Relaxed structures: P63/mmc Ti2AlN(0001) on P-3m1 CaMg2As2(0001)

9 cells of Ti2AlN(0001) on 4 of CaMg2As2(0001), with [2-1-10] along [11-20]; the film is strained by −2.9% and −2.9% in the plane and +1.7% along its normal. The learned potential PET-MAD placed the film on the substrate, for up to three pairs of terminations. DFT then relaxed up to 6 Å on each side of the interface, with the rest of the substrate held and the rest of the film rigid, and the same atoms of each slab alone.

The interface (18 Al, 24 As, 12 Ca, 24 Mg, 18 N and 36 Ti atoms), relaxed in r2SCAN+rVV10:
132
Lattice="8.6709 0 0 -4.3354 7.5092 0 0 0 46.08" pbc="T T F"
Mg 2.165 1.256 6.576
Mg 6.5 1.256 6.576
Mg -0.003 5.011 6.576
Mg 4.333 5.011 6.576
As -0.002 2.506 7.195
As 4.334 2.506 7.195
As -2.17 6.261 7.195
As 2.166 6.261 7.195
Ca 0.004 0.004 9.029
Ca 4.339 0.004 9.029
Ca -2.164 3.759 9.029
Ca 2.171 3.759 9.029
As 2.168 1.251 10.777
As 6.503 1.251 10.777
As 0 5.006 10.777
As 4.336 5.006 10.777
Mg 0 2.503 11.595
Mg 4.335 2.503 11.595
Mg -2.168 6.258 11.595
Mg 2.168 6.258 11.595
Mg 2.168 1.252 13.498
Mg 6.503 1.252 13.498
Mg 0 5.006 13.498
Mg 4.335 5.006 13.498
As 0 2.503 14.316
As 4.335 2.503 14.316
As -2.168 6.258 14.316
As 2.168 6.258 14.316
Ca 0 0 16.096
Ca 4.335 0 16.096
Ca -2.168 3.755 16.096
Ca 2.168 3.755 16.096
As 2.168 1.252 17.876
As 6.503 1.252 17.876
As 0 5.006 17.876
As 4.335 5.006 17.876
Mg 0 2.503 18.695
Mg 4.335 2.503 18.695
Mg -2.168 6.258 18.695
Mg 2.168 6.258 18.695
Mg 2.168 1.252 20.597
Mg 6.503 1.252 20.597
Mg 0 5.006 20.597
Mg 4.335 5.006 20.597
As -0.001 2.466 21.45
As 4.335 2.513 21.398
As -2.226 6.266 21.413
As 2.225 6.268 21.413
Ca 4.335 0.001 22.869
Ca 2.31 3.637 23.287
Ca 6.36 3.638 23.29
Ca 0.002 0.056 23.389
As 0.001 5.074 24.075
As 1.743 1.181 25.749
As 6.947 1.174 25.749
Mg 4.349 1.716 25.673
Mg 0.006 3.231 25.744
Mg -1.742 6.069 25.708
Mg 1.742 6.068 25.705
As 4.34 4.647 25.834
Ti 0.006 0.283 27.873
Ti 2.909 0.296 28.01
Ti 5.769 0.299 28.006
Ti -1.464 2.765 28.05
Ti 1.473 2.762 28.052
Ti 4.335 2.846 28.138
Ti -2.902 5.256 28.094
Ti 0.003 5.267 28.06
Ti 2.914 5.254 28.096
N 0.005 1.926 29.183
N 2.903 1.942 29.243
N 5.777 1.944 29.24
N -1.439 4.44 29.247
N 1.45 4.441 29.244
N 0.006 6.948 29.219
N -2.891 6.958 29.193
N 2.898 6.955 29.19
N 4.34 4.466 29.309
Ti 1.44 1.103 30.396
Ti 4.34 1.102 30.419
Ti 7.245 1.102 30.393
Ti 0.004 3.601 30.416
Ti -1.442 6.121 30.408
Ti 1.447 6.121 30.407
Ti 4.339 6.147 30.411
Ti 2.885 3.61 30.459
Ti 5.795 3.612 30.457
Al 0.004 0.277 32.684
Al 2.895 0.277 32.684
Al 5.785 0.277 32.684
Al -1.441 2.78 32.684
Al 1.449 2.78 32.684
Al 4.34 2.78 32.684
Al -2.886 5.283 32.684
Al 0.004 5.283 32.684
Al 2.895 5.283 32.684
Ti 1.449 1.111 34.916
Ti 4.339 1.111 34.916
Ti 7.229 1.111 34.916
Ti 0.004 3.614 34.916
Ti 2.894 3.614 34.916
Ti 5.784 3.614 34.916
Ti -1.441 6.117 34.916
Ti 1.449 6.117 34.916
Ti 4.339 6.117 34.916
N 0.004 1.946 36.109
N 2.894 1.946 36.109
N 5.784 1.946 36.109
N -1.442 4.449 36.109
N 1.449 4.449 36.109
N 4.339 4.449 36.109
N -2.887 6.952 36.109
N 0.004 6.952 36.109
N 2.894 6.952 36.109
Ti 0.005 0.275 37.302
Ti 2.895 0.275 37.302
Ti 5.785 0.275 37.302
Ti -1.44 2.778 37.302
Ti 1.45 2.778 37.302
Ti 4.34 2.778 37.302
Ti -2.886 5.281 37.302
Ti 0.005 5.281 37.302
Ti 2.895 5.281 37.302
Al 1.45 1.107 39.55
Al 4.34 1.107 39.55
Al 7.23 1.107 39.55
Al 0.005 3.61 39.55
Al 2.895 3.61 39.55
Al 5.785 3.61 39.55
Al -1.441 6.113 39.55
Al 1.45 6.113 39.55
Al 4.34 6.113 39.55

The strained slab of P63/mmc Ti2AlN(0001) alone (18 Al, 18 N and 36 Ti atoms), relaxed in r2SCAN+rVV10:
72
Lattice="8.6709 0 0 -4.3354 7.5092 0 0 0 25.6" pbc="T T F"
Ti 0.002 0.252 7.057
Ti 2.893 0.252 7.057
Ti 5.783 0.252 7.057
Ti -1.443 2.755 7.057
Ti 1.448 2.755 7.057
Ti 4.338 2.755 7.057
Ti -2.888 5.258 7.057
Ti 0.003 5.258 7.057
Ti 2.893 5.258 7.057
N 0.012 1.915 8.227
N 2.902 1.915 8.227
N 5.792 1.915 8.227
N -1.434 4.418 8.227
N 1.457 4.418 8.227
N 4.347 4.418 8.227
N -2.879 6.921 8.227
N 0.012 6.921 8.227
N 2.902 6.921 8.227
Ti 1.461 1.079 9.415
Ti 4.351 1.079 9.415
Ti 7.242 1.079 9.415
Ti 0.016 3.582 9.415
Ti 2.906 3.582 9.415
Ti 5.797 3.582 9.415
Ti -1.429 6.085 9.415
Ti 1.461 6.085 9.415
Ti 4.351 6.085 9.415
Al 0.009 0.249 11.681
Al 2.9 0.249 11.681
Al 5.79 0.249 11.681
Al -1.436 2.752 11.681
Al 1.455 2.752 11.681
Al 4.345 2.752 11.681
Al -2.881 5.255 11.681
Al 0.01 5.255 11.681
Al 2.9 5.255 11.681
Ti 1.454 1.083 13.913
Ti 4.344 1.083 13.913
Ti 7.235 1.083 13.913
Ti 0.009 3.586 13.913
Ti 2.899 3.586 13.913
Ti 5.789 3.586 13.913
Ti -1.436 6.089 13.913
Ti 1.454 6.089 13.913
Ti 4.344 6.089 13.913
N 0.009 1.918 15.107
N 2.899 1.918 15.107
N 5.789 1.918 15.107
N -1.436 4.421 15.107
N 1.454 4.421 15.107
N 4.344 4.421 15.107
N -2.881 6.924 15.107
N 0.009 6.924 15.107
N 2.899 6.924 15.107
Ti 0.01 0.248 16.3
Ti 2.9 0.248 16.3
Ti 5.79 0.248 16.3
Ti -1.435 2.751 16.3
Ti 1.455 2.751 16.3
Ti 4.345 2.751 16.3
Ti -2.88 5.254 16.3
Ti 0.01 5.254 16.3
Ti 2.9 5.254 16.3
Al 1.455 1.079 18.548
Al 4.345 1.079 18.548
Al 7.236 1.079 18.548
Al 0.01 3.583 18.548
Al 2.9 3.583 18.548
Al 5.79 3.583 18.548
Al -1.435 6.086 18.548
Al 1.455 6.086 18.548
Al 4.345 6.086 18.548
